Relaxed structures: Fm-3m Pt(110) on Pm-3m CuAu3(110)

2 cells of Pt(110) on 1 of CuAu3(110), with [001] along [001]; the film is strained by +1.6% and +1.6% in the plane and −1.6% along its normal. The learned potential PET-MAD placed the film on the substrate, for up to three pairs of terminations. DFT then relaxed up to 6 Å on each side of the interface, with the rest of the substrate held and the rest of the film rigid, and the same atoms of each slab alone.

The interface (15 Au, 5 Cu and 18 Pt atoms), relaxed in r2SCAN+rVV10:
38
Lattice="3.9988 0 0 0 5.6551 0 0 0 38.4" pbc="T T F"
Au 2 1.36 6.811
Au 2.001 4.301 6.815
Cu 0 0.005 8.088
Au 0.001 2.829 8.121
Au 1.999 1.426 9.618
Au 1.999 4.231 9.618
Au 0 0.001 10.999
Cu 3.998 2.83 11.005
Au 1.999 1.414 12.426
Au 1.999 4.241 12.426
Cu 0 0 13.84
Au 0 2.828 13.84
Au 1.997 1.417 15.266
Au 1.998 4.237 15.264
Cu 3.994 2.824 16.668
Au 3.995 5.651 16.661
Au 1.994 1.4 18.064
Au 1.994 4.24 18.061
Au 3.992 2.82 19.426
Cu 3.99 5.647 19.523
Pt 1.991 1.38 20.82
Pt 1.991 4.26 20.819
Pt 3.99 5.647 22.145
Pt 3.989 2.819 22.197
Pt 1.989 1.397 23.545
Pt 1.989 4.234 23.544
Pt 3.987 2.812 24.904
Pt 3.987 5.64 24.89
Pt 1.988 1.397 26.27
Pt 1.988 4.225 26.27
Pt 3.988 2.811 27.606
Pt 3.988 5.638 27.606
Pt 1.99 1.397 28.951
Pt 1.99 4.224 28.951
Pt 3.995 2.81 30.458
Pt 3.995 5.637 30.458
Pt 1.997 1.394 31.574
Pt 1.997 4.222 31.574

The slab of Pm-3m CuAu3(110) alone (15 Au and 5 Cu atoms), relaxed in r2SCAN+rVV10:
20
Lattice="3.9988 0 0 0 5.6551 0 0 0 25.6" pbc="T T F"
Au 2 1.36 6.527
Au 2.001 4.301 6.531
Cu 0 0.005 7.804
Au 0.001 2.829 7.837
Au 1.999 1.426 9.333
Au 1.999 4.231 9.334
Au 0 0.001 10.715
Cu 3.998 2.83 10.721
Au 1.999 1.414 12.142
Au 1.999 4.241 12.142
Cu 0 0 13.556
Au 0 2.828 13.556
Au 1.999 1.425 14.989
Au 1.999 4.23 14.988
Au 3.998 5.654 16.339
Cu 3.998 2.826 16.361
Au 1.998 1.386 17.895
Au 1.998 4.261 17.89
Cu 3.997 5.649 18.936
Au 3.997 2.825 19.054

The strained slab of Fm-3m Pt(110) alone (18 Pt atoms), relaxed in r2SCAN+rVV10:
18
Lattice="3.9988 0 0 0 5.6551 0 0 0 24" pbc="T T F"
Pt 1.995 1.409 6.704
Pt 1.995 4.236 6.704
Pt 3.992 2.819 7.817
Pt 3.992 5.647 7.816
Pt 1.988 1.396 9.328
Pt 1.988 4.224 9.328
Pt 3.986 2.808 10.634
Pt 3.986 5.635 10.634
Pt 1.986 1.394 12.014
Pt 1.986 4.222 12.014
Pt 3.986 2.808 13.35
Pt 3.986 5.635 13.35
Pt 1.988 1.394 14.695
Pt 1.988 4.222 14.695
Pt 3.993 2.807 16.202
Pt 3.993 5.634 16.202
Pt 1.995 1.391 17.318
Pt 1.995 4.219 17.318

The interface (15 Au, 5 Cu and 18 Pt atoms), relaxed in r2SCAN+rVV10:
38
Lattice="3.9988 0 0 0 5.6551 0 0 0 38.4" pbc="T T F"
Au 0.001 5.654 6.812
Cu 0.001 2.828 6.958
Au 2 1.435 7.985
Au 2 4.219 7.987
Cu 3.994 0.001 9.53
Au 0 2.828 9.568
Au 1.999 1.402 10.906
Au 1.999 4.251 10.907
Au 0 0 12.33
Cu 0 2.828 12.33
Au 1.999 1.414 13.743
Au 1.999 4.241 13.743
Cu 0 0.003 15.18
Au 0.001 2.83 15.178
Au 2.001 1.422 16.564
Au 2.001 4.24 16.565
Au 0.001 0.008 17.946
Cu 0.002 2.837 18.041
Au 2.001 1.448 19.368
Au 2.001 4.231 19.369
Pt 0.002 0.014 20.839
Pt 0.002 2.841 20.782
Pt 2.001 1.435 22.168
Pt 2.001 4.253 22.168
Pt 0.002 2.848 23.539
Pt 0.002 0.021 23.554
Pt 2.002 1.44 24.889
Pt 2.002 4.264 24.889
Pt 0.002 0.026 26.266
Pt 0.002 2.854 26.266
Pt 2.002 1.44 27.602
Pt 2.002 4.267 27.602
Pt 0.005 0.026 28.947
Pt 0.005 2.853 28.947
Pt 2.01 1.439 30.454
Pt 2.01 4.266 30.454
Pt 0.012 0.023 31.57
Pt 0.012 2.851 31.57

The slab of Pm-3m CuAu3(110) alone (15 Au and 5 Cu atoms), relaxed in r2SCAN+rVV10:
20
Lattice="3.9988 0 0 0 5.6551 0 0 0 25.6" pbc="T T F"
Au 0.001 5.654 6.526
Cu 0.001 2.828 6.673
Au 2 1.435 7.699
Au 2 4.219 7.702
Cu 3.994 0.001 9.245
Au 0 2.828 9.282
Au 1.999 1.402 10.621
Au 1.999 4.251 10.622
Au 0 0 12.044
Cu 0 2.828 12.044
Au 1.999 1.414 13.458
Au 1.999 4.241 13.458
Cu 0 0 14.898
Au 0 2.827 14.899
Au 1.999 1.405 16.274
Au 1.999 4.247 16.275
Au 3.998 0 17.753
Cu 3.998 2.828 17.796
Au 1.999 1.474 19.062
Au 1.999 4.182 19.063

The interface (15 Au, 5 Cu and 18 Pt atoms), relaxed in r2SCAN+rVV10:
38
Lattice="3.9988 0 0 0 5.6551 0 0 0 40.32" pbc="T T F"
Au 2.003 4.532 7.315
Au 0.003 2.819 8.41
Cu 0.003 5.654 8.543
Au 2.001 1.325 9.657
Au 1.999 4.126 9.988
Au 0.001 0.047 11.285
Cu 0 2.774 11.277
Au 1.999 1.414 12.702
Au 1.999 4.241 12.702
Cu 0 0 14.115
Au 0 2.828 14.115
Au 1.999 4.264 15.507
Au 1.999 1.445 15.555
Au 3.998 0.022 16.935
Cu 3.998 2.822 17.012
Au 1.999 4.212 18.311
Au 1.997 1.43 18.421
Cu 3.994 0.167 19.591
Au 3.998 2.832 19.836
Au 1.993 4.991 20.935
Pt 3.991 0.978 22.094
Pt 3.992 3.732 22.34
Pt 1.992 2.301 23.501
Pt 1.992 5.185 23.625
Pt 3.992 0.934 24.917
Pt 3.992 3.742 24.994
Pt 1.993 2.338 26.294
Pt 1.993 5.187 26.32
Pt 3.992 0.938 27.685
Pt 3.992 3.765 27.685
Pt 1.993 2.351 29.021
Pt 1.993 5.178 29.021
Pt 3.994 0.937 30.366
Pt 3.994 3.765 30.366
Pt 2.001 2.35 31.873
Pt 2.001 5.178 31.873
Pt 0.003 0.935 32.989
Pt 0.003 3.762 32.989

The slab of Pm-3m CuAu3(110) alone (15 Au and 5 Cu atoms), relaxed in r2SCAN+rVV10:
20
Lattice="3.9988 0 0 0 5.6551 0 0 0 26.88" pbc="T T F"
Au 2.003 4.532 6.654
Au 0.003 2.819 7.749
Cu 0.003 5.654 7.882
Au 2.001 1.325 8.996
Au 1.999 4.126 9.327
Au 0.001 0.047 10.624
Cu 0 2.774 10.617
Au 1.999 1.414 12.041
Au 1.999 4.241 12.041
Cu 0 0 13.454
Au 0 2.828 13.454
Au 1.999 4.302 14.81
Au 1.999 1.469 14.917
Au 0 0.06 16.299
Cu 3.998 2.787 16.292
Au 1.999 4.114 17.528
Au 1.999 1.318 17.916
Cu 0 0.002 19.02
Au 3.998 2.802 19.152
Au 1.999 4.497 20.195
